Relaxed structures from a DFT study of the etch step *Hf + *OH + HF(g) → *Hf-F + H2O(g) (HF turning OH into H2O; once the site has reacted with 1 HF) on bare amorphous HfO2

They can include metastable forms and reference structures, such as a clean host or a free molecule. Learned potentials proposed many of the starting structures, and made any amorphous part.

A slab (F2H8Hf28O59), relaxed in r2SCAN+rVV10 with the first 49 atoms held:
97
Lattice="11.0452 0 0 -0.3012 10.8186 0 0 0 27.5" pbc="T T F"
H 3.936 6.808 6
O 4.147 7.473 6.655
H 0.503 1.544 7.021
H 2.618 3.776 7.005
O 1.034 0.885 7.479
O 1.971 3.436 7.627
H 6.892 8.544 7.691
O 1.544 9.102 7.869
O 9.528 8.735 8.066
Hf 3.057 7.979 8.209
H 4.377 10.627 8.22
O 2.018 6.307 8.3
O 4.565 9.685 8.312
O 6.901 8.257 8.61
Hf -0.088 9.996 8.559
O 10.165 4.413 8.75
Hf 2.333 1.742 8.914
O 4.261 1.958 8.916
Hf 1.026 4.792 8.981
H 6.879 6.044 8.958
O 9.872 0.572 9.287
O 6.962 5.309 9.578
O 7.571 2.533 9.751
Hf 8.725 8.243 9.782
O 1.72 0.124 9.932
Hf 5.617 9.168 10.042
O 1.548 3.061 10.13
Hf 8.717 4.309 10.109
O 3.958 7.954 10.117
Hf 5.618 2.347 10.356
O 9.403 6.454 10.389
O 10.53 9.066 10.431
O 5.564 0.263 10.567
Hf 8.797 1.012 10.78
O 7.66 9.826 10.836
O 0.983 5.385 10.872
O 5.046 4.194 10.951
O 6.887 7.56 10.973
O 9.74 2.813 11.215
Hf 6.206 5.764 11.69
O 1.466 8.172 11.661
Hf 0.733 10.249 11.7
Hf -0.152 6.857 11.828
Hf 0.517 3.438 11.92
O 7.726 4.499 11.956
O 4.279 2.079 12.061
O 6.846 1.814 12.203
Hf 3.387 7.977 12.179
O 5.192 9.052 12.168
O 9.93 0.155 12.287
O 4.135 6.119 12.346
O 0.965 1.484 12.355
O 2.834 10.216 12.517
Hf 5.116 0.276 12.628
O 10.302 5.042 12.589
Hf 3.949 3.943 12.75
Hf 7.39 8.712 12.734
O 9.416 8.066 12.845
O 2.005 4.128 13.184
O 6.756 6.893 13.413
O 6.68 10.425 13.566
Hf 7.403 3.09 13.676
O 5.714 4.446 13.674
O 0.481 9.876 13.743
O 0.503 6.843 13.872
Hf 10.729 1.017 13.998
O 10.937 3.096 14.234
O 3.072 8.172 14.234
O 8.722 1.64 14.397
O 4.506 0.332 14.526
Hf 10.37 5.11 14.562
O 3.75 3.034 14.703
O 8.378 4.69 14.676
Hf 10.276 8.56 14.79
O 7.956 8.658 14.931
Hf 2.351 10.183 14.864
O 1.52 1.167 15.018
Hf 1.835 3.182 15.197
Hf 7.613 6.538 15.181
Hf 7.667 10.745 15.242
O 6.281 2.523 15.282
Hf 2.003 6.822 15.288
O 9.689 10.438 15.431
O 3.559 5.582 15.65
O 9.602 6.763 15.616
O 0.945 5.037 15.737
Hf 5.102 4.351 15.753
O 1.039 8.485 15.911
Hf 4.919 1.105 16.354
O 6.355 5.766 16.39
O 3.084 10.726 16.637
O 6.639 0.05 16.662
F 2.089 2.991 17.131
O 4.664 3.01 17.304
H 3.774 3.103 17.694
H 6.171 0.184 18.094
F 5.438 0.614 18.595

A slab (F2H8Hf28O59), relaxed in r2SCAN+rVV10 with the first 49 atoms held:
97
Lattice="11.0452 0 0 -0.3012 10.8186 0 0 0 27.5" pbc="T T F"
H 3.936 6.808 6
O 4.147 7.473 6.655
H 0.503 1.544 7.021
H 2.618 3.776 7.005
O 1.034 0.885 7.479
O 1.971 3.436 7.627
H 6.892 8.544 7.691
O 1.544 9.102 7.869
O 9.528 8.735 8.066
Hf 3.057 7.979 8.209
H 4.377 10.627 8.22
O 2.018 6.307 8.3
O 4.565 9.685 8.312
O 6.901 8.257 8.61
Hf -0.088 9.996 8.559
O 10.165 4.413 8.75
Hf 2.333 1.742 8.914
O 4.261 1.958 8.916
Hf 1.026 4.792 8.981
H 6.879 6.044 8.958
O 9.872 0.572 9.287
O 6.962 5.309 9.578
O 7.571 2.533 9.751
Hf 8.725 8.243 9.782
O 1.72 0.124 9.932
Hf 5.617 9.168 10.042
O 1.548 3.061 10.13
Hf 8.717 4.309 10.109
O 3.958 7.954 10.117
Hf 5.618 2.347 10.356
O 9.403 6.454 10.389
O 10.53 9.066 10.431
O 5.564 0.263 10.567
Hf 8.797 1.012 10.78
O 7.66 9.826 10.836
O 0.983 5.385 10.872
O 5.046 4.194 10.951
O 6.887 7.56 10.973
O 9.74 2.813 11.215
Hf 6.206 5.764 11.69
O 1.466 8.172 11.661
Hf 0.733 10.249 11.7
Hf -0.152 6.857 11.828
Hf 0.517 3.438 11.92
O 7.726 4.499 11.956
O 4.279 2.079 12.061
O 6.846 1.814 12.203
Hf 3.387 7.977 12.179
O 5.192 9.052 12.168
O 9.922 0.159 12.291
O 4.135 6.115 12.343
O 0.96 1.485 12.361
O 2.828 10.201 12.484
Hf 5.117 0.269 12.61
O 10.306 5.041 12.594
Hf 7.389 8.721 12.741
Hf 3.956 3.94 12.753
O 9.416 8.07 12.852
O 2.014 4.11 13.195
O 6.763 6.898 13.413
O 6.664 10.427 13.585
Hf 7.422 3.095 13.665
O 5.715 4.458 13.67
O 0.476 9.88 13.747
O 0.507 6.838 13.875
Hf 10.719 1.018 14.007
O 10.934 3.097 14.24
O 3.071 8.171 14.236
O 8.715 1.636 14.401
O 4.448 0.328 14.479
Hf 10.369 5.11 14.57
O 3.766 3.006 14.731
O 8.375 4.703 14.675
Hf 10.267 8.569 14.796
O 7.949 8.664 14.939
Hf 2.328 10.172 14.891
O 1.511 1.168 15.04
O 6.284 2.552 15.249
Hf 1.841 3.183 15.203
Hf 7.614 6.551 15.186
Hf 2.001 6.819 15.286
Hf 7.645 10.752 15.272
O 9.683 10.439 15.441
O 3.552 5.555 15.613
O 9.606 6.77 15.618
Hf 5.119 4.357 15.736
O 0.944 5.031 15.748
O 1.046 8.493 15.91
Hf 4.927 1.11 16.246
O 6.332 5.789 16.377
O 6.559 0.105 16.622
O 3.113 10.726 16.646
F 2.189 3.011 17.131
O 4.746 2.983 17.36
H 3.832 3.078 17.703
H 6.173 3.097 18.327
F 7.081 3.112 18.568

A slab (F2H8Hf28O59), relaxed in r2SCAN+rVV10 with the first 49 atoms held:
97
Lattice="11.0452 0 0 -0.3012 10.8186 0 0 0 27.5" pbc="T T F"
H 3.936 6.808 6
O 4.147 7.473 6.655
H 0.503 1.544 7.021
H 2.618 3.776 7.005
O 1.034 0.885 7.479
O 1.971 3.436 7.627
H 6.892 8.544 7.691
O 1.544 9.102 7.869
O 9.528 8.735 8.066
Hf 3.057 7.979 8.209
H 4.377 10.627 8.22
O 2.018 6.307 8.3
O 4.565 9.685 8.312
O 6.901 8.257 8.61
Hf -0.088 9.996 8.559
O 10.165 4.413 8.75
Hf 2.333 1.742 8.914
O 4.261 1.958 8.916
Hf 1.026 4.792 8.981
H 6.879 6.044 8.958
O 9.872 0.572 9.287
O 6.962 5.309 9.578
O 7.571 2.533 9.751
Hf 8.725 8.243 9.782
O 1.72 0.124 9.932
Hf 5.617 9.168 10.042
O 1.548 3.061 10.13
Hf 8.717 4.309 10.109
O 3.958 7.954 10.117
Hf 5.618 2.347 10.356
O 9.403 6.454 10.389
O 10.53 9.066 10.431
O 5.564 0.263 10.567
Hf 8.797 1.012 10.78
O 7.66 9.826 10.836
O 0.983 5.385 10.872
O 5.046 4.194 10.951
O 6.887 7.56 10.973
O 9.74 2.813 11.215
Hf 6.206 5.764 11.69
O 1.466 8.172 11.661
Hf 0.733 10.249 11.7
Hf -0.152 6.857 11.828
Hf 0.517 3.438 11.92
O 7.726 4.499 11.956
O 4.279 2.079 12.061
O 6.846 1.814 12.203
Hf 3.387 7.977 12.179
O 5.192 9.052 12.168
O 9.929 0.155 12.289
O 4.132 6.117 12.346
O 0.966 1.485 12.36
O 2.836 10.214 12.511
Hf 5.118 0.273 12.626
O 10.303 5.042 12.589
Hf 3.95 3.944 12.747
Hf 7.392 8.712 12.734
O 9.42 8.065 12.843
O 2.005 4.125 13.184
O 6.757 6.892 13.414
O 6.677 10.422 13.563
Hf 7.403 3.088 13.682
O 5.714 4.451 13.671
O 0.486 9.877 13.744
O 0.508 6.841 13.872
Hf 10.724 1.013 14.002
O 10.934 3.094 14.23
O 3.071 8.178 14.234
O 8.717 1.638 14.4
O 4.49 0.362 14.516
Hf 10.375 5.113 14.561
O 3.748 3.06 14.713
O 8.382 4.691 14.67
Hf 10.282 8.563 14.792
O 7.964 8.652 14.924
Hf 2.359 10.186 14.87
O 1.52 1.166 15.031
Hf 1.829 3.18 15.179
Hf 7.621 6.54 15.179
Hf 7.665 10.73 15.245
O 6.279 2.557 15.308
Hf 2.007 6.828 15.291
O 9.7 10.434 15.437
O 9.609 6.76 15.616
Hf 5.108 4.369 15.745
O 0.954 5.031 15.733
O 3.573 5.61 15.66
O 1.038 8.484 15.916
Hf 4.966 1.062 16.352
O 6.371 5.762 16.395
O 6.606 0.033 16.601
O 3.121 10.686 16.643
F 2.098 3.006 17.133
O 4.602 3.065 17.35
H 3.627 3.134 17.52
H 5.075 2.157 18.552
F 5.277 1.222 18.706

A slab (F2H6Hf28O58), relaxed in r2SCAN+rVV10 with the first 49 atoms held:
94
Lattice="11.0452 0 0 -0.3012 10.8186 0 0 0 27.5" pbc="T T F"
H 3.94 6.81 6
O 4.15 7.47 6.65
H 0.5 1.54 7.02
H 2.62 3.78 7.01
O 1.03 0.89 7.48
O 1.97 3.44 7.63
H 6.89 8.54 7.69
O 1.54 9.1 7.87
O 9.53 8.74 8.07
Hf 3.06 7.98 8.21
H 4.38 10.63 8.22
O 2.02 6.31 8.3
O 4.56 9.68 8.31
O 6.9 8.26 8.61
Hf -0.09 10 8.56
O 10.17 4.41 8.75
Hf 2.33 1.74 8.91
O 4.26 1.96 8.92
Hf 1.03 4.79 8.98
H 6.88 6.04 8.96
O 9.87 0.57 9.29
O 6.96 5.31 9.58
O 7.57 2.53 9.75
Hf 8.72 8.24 9.78
O 1.72 0.12 9.93
Hf 5.62 9.17 10.04
O 1.55 3.06 10.13
Hf 8.72 4.31 10.11
O 3.96 7.95 10.12
Hf 5.62 2.35 10.36
O 9.4 6.45 10.39
O 10.53 9.07 10.43
O 5.56 0.26 10.57
Hf 8.8 1.01 10.78
O 7.66 9.83 10.84
O 0.98 5.39 10.87
O 5.05 4.19 10.95
O 6.89 7.56 10.97
O 9.74 2.81 11.22
Hf 6.21 5.76 11.69
O 1.47 8.17 11.66
Hf 0.73 10.25 11.7
Hf -0.15 6.86 11.83
Hf 0.52 3.44 11.92
O 7.73 4.5 11.96
O 4.28 2.08 12.06
O 6.85 1.81 12.2
Hf 3.39 7.98 12.18
O 5.19 9.05 12.17
O 9.92 0.153 12.292
O 4.139 6.115 12.339
O 0.955 1.482 12.355
O 2.828 10.204 12.492
Hf 5.116 0.271 12.612
O 10.31 5.04 12.594
Hf 7.389 8.721 12.741
Hf 3.962 3.94 12.758
O 9.413 8.066 12.857
O 2.025 4.098 13.19
O 6.765 6.897 13.411
O 6.661 10.427 13.584
Hf 7.433 3.092 13.659
O 5.718 4.469 13.678
O 0.471 9.871 13.744
O 0.512 6.835 13.874
Hf 10.718 1.013 14.005
O 10.935 3.093 14.246
O 3.072 8.172 14.235
O 8.716 1.631 14.404
O 4.455 0.329 14.486
Hf 10.38 5.106 14.57
O 8.386 4.7 14.677
O 3.781 2.991 14.761
Hf 10.266 8.571 14.8
O 7.94 8.663 14.946
Hf 2.329 10.164 14.885
O 1.512 1.151 15.023
O 6.296 2.553 15.22
Hf 1.846 3.165 15.224
Hf 7.622 6.548 15.181
Hf 2.006 6.815 15.285
Hf 7.629 10.757 15.272
O 9.673 10.438 15.443
O 3.574 5.571 15.588
O 9.609 6.768 15.619
Hf 5.127 4.362 15.734
O 0.957 5.03 15.749
O 1.047 8.492 15.908
Hf 4.887 1.144 16.243
O 6.36 5.772 16.39
O 6.536 0.153 16.618
O 3.108 10.723 16.642
F 2.191 2.944 17.103
F 4.857 3.004 17.297

A slab (F2H6Hf28O58), relaxed in r2SCAN+rVV10 with the first 49 atoms held:
94
Lattice="11.0452 0 0 -0.3012 10.8186 0 0 0 27.5" pbc="T T F"
H 3.94 6.81 6
O 4.15 7.47 6.65
H 0.5 1.54 7.02
H 2.62 3.78 7.01
O 1.03 0.89 7.48
O 1.97 3.44 7.63
H 6.89 8.54 7.69
O 1.54 9.1 7.87
O 9.53 8.74 8.07
Hf 3.06 7.98 8.21
H 4.38 10.63 8.22
O 2.02 6.31 8.3
O 4.56 9.68 8.31
O 6.9 8.26 8.61
Hf -0.09 10 8.56
O 10.17 4.41 8.75
Hf 2.33 1.74 8.91
O 4.26 1.96 8.92
Hf 1.03 4.79 8.98
H 6.88 6.04 8.96
O 9.87 0.57 9.29
O 6.96 5.31 9.58
O 7.57 2.53 9.75
Hf 8.72 8.24 9.78
O 1.72 0.12 9.93
Hf 5.62 9.17 10.04
O 1.55 3.06 10.13
Hf 8.72 4.31 10.11
O 3.96 7.95 10.12
Hf 5.62 2.35 10.36
O 9.4 6.45 10.39
O 10.53 9.07 10.43
O 5.56 0.26 10.57
Hf 8.8 1.01 10.78
O 7.66 9.83 10.84
O 0.98 5.39 10.87
O 5.05 4.19 10.95
O 6.89 7.56 10.97
O 9.74 2.81 11.22
Hf 6.21 5.76 11.69
O 1.47 8.17 11.66
Hf 0.73 10.25 11.7
Hf -0.15 6.86 11.83
Hf 0.52 3.44 11.92
O 7.73 4.5 11.96
O 4.28 2.08 12.06
O 6.85 1.81 12.2
Hf 3.39 7.98 12.18
O 5.19 9.05 12.17
O 9.952 0.16 12.263
O 0.983 1.491 12.356
O 4.171 6.104 12.375
O 2.827 10.184 12.458
Hf 5.103 0.273 12.623
O 10.303 5.04 12.593
Hf 3.982 3.929 12.773
O 9.4 8.079 12.843
Hf 7.373 8.72 12.758
O 2.056 4.096 13.191
O 6.758 6.873 13.411
Hf 7.441 3.072 13.641
O 6.65 10.447 13.554
O 5.72 4.405 13.801
O 0.445 9.879 13.757
O 0.476 6.841 13.878
Hf 10.733 1.023 13.988
O -0.071 3.115 14.224
O 3.025 8.156 14.24
O 8.811 1.722 14.312
O 4.404 0.25 14.496
Hf 10.354 5.106 14.568
O 8.366 4.694 14.708
O 3.811 3.006 14.78
Hf 10.17 8.613 14.785
O 7.902 8.678 14.915
Hf 2.285 10.147 14.92
O 1.506 1.164 15.054
O 6.42 2.078 15.081
Hf 7.826 0.134 15.237
Hf 1.851 3.172 15.214
Hf 7.596 6.564 15.195
Hf 1.926 6.856 15.31
O 9.572 10.491 15.399
O 9.583 6.787 15.611
O 0.939 5.028 15.747
O 3.536 5.639 15.703
Hf 5.021 4.441 15.789
O 0.983 8.513 15.923
Hf 4.9 1.047 16.257
O 6.337 5.777 16.414
O 3.07 10.678 16.668
O 6.181 10.807 16.674
F 2.311 3.011 17.085
F 5.021 2.957 17.238

A slab (F2H6Hf28O58), relaxed in r2SCAN+rVV10 with the first 49 atoms held:
94
Lattice="11.0452 0 0 -0.3012 10.8186 0 0 0 27.5" pbc="T T F"
H 3.936 6.808 6
O 4.147 7.473 6.655
H 0.503 1.544 7.021
H 2.618 3.776 7.005
O 1.034 0.885 7.479
O 1.971 3.436 7.627
H 6.892 8.544 7.691
O 1.544 9.102 7.869
O 9.528 8.735 8.066
Hf 3.057 7.979 8.209
H 4.377 10.627 8.22
O 2.018 6.307 8.3
O 4.565 9.685 8.312
O 6.901 8.257 8.61
Hf -0.088 9.996 8.559
O 10.165 4.413 8.75
Hf 2.333 1.742 8.914
O 4.261 1.958 8.916
Hf 1.026 4.792 8.981
H 6.879 6.044 8.958
O 9.872 0.572 9.287
O 6.962 5.309 9.578
O 7.571 2.533 9.751
Hf 8.725 8.243 9.782
O 1.72 0.124 9.932
Hf 5.617 9.168 10.042
O 1.548 3.061 10.13
Hf 8.717 4.309 10.109
O 3.958 7.954 10.117
Hf 5.618 2.347 10.356
O 9.403 6.454 10.389
O 10.53 9.066 10.431
O 5.564 0.263 10.567
Hf 8.797 1.012 10.78
O 7.66 9.826 10.836
O 0.983 5.385 10.872
O 5.046 4.194 10.951
O 6.887 7.56 10.973
O 9.74 2.813 11.215
Hf 6.206 5.764 11.69
O 1.466 8.172 11.661
Hf 0.733 10.249 11.7
Hf -0.152 6.857 11.828
Hf 0.517 3.438 11.92
O 7.726 4.499 11.956
O 4.279 2.079 12.061
O 6.846 1.814 12.203
Hf 3.387 7.977 12.179
O 5.192 9.052 12.168
O 9.915 0.155 12.292
O 4.135 6.115 12.339
O 0.952 1.481 12.355
O 2.827 10.204 12.491
Hf 5.119 0.271 12.611
O 10.308 5.039 12.594
Hf 7.39 8.721 12.741
Hf 3.962 3.939 12.758
O 9.413 8.065 12.857
O 2.025 4.096 13.191
O 6.763 6.899 13.412
O 6.662 10.428 13.582
Hf 7.432 3.096 13.66
O 5.716 4.471 13.678
O 0.469 9.872 13.744
O 0.511 6.833 13.874
Hf 10.716 1.014 14.005
O 10.933 3.094 14.246
O 3.071 8.171 14.233
O 8.714 1.633 14.404
O 4.455 0.329 14.484
Hf 10.38 5.107 14.57
O 8.385 4.703 14.677
O 3.782 2.987 14.763
Hf 10.266 8.572 14.8
O 7.94 8.665 14.946
Hf 2.328 10.165 14.882
O 1.511 1.152 15.021
O 6.297 2.558 15.222
Hf 1.846 3.165 15.223
Hf 7.621 6.55 15.182
Hf 2.004 6.815 15.285
Hf 7.628 10.758 15.272
O 9.672 10.439 15.443
O 3.572 5.57 15.585
O 9.609 6.769 15.619
Hf 5.127 4.363 15.735
O 0.955 5.03 15.749
O 1.046 8.492 15.907
Hf 4.884 1.147 16.241
O 6.358 5.775 16.391
O 6.534 0.157 16.616
O 3.106 10.725 16.639
F 2.19 2.944 17.103
F 4.856 3.005 17.298
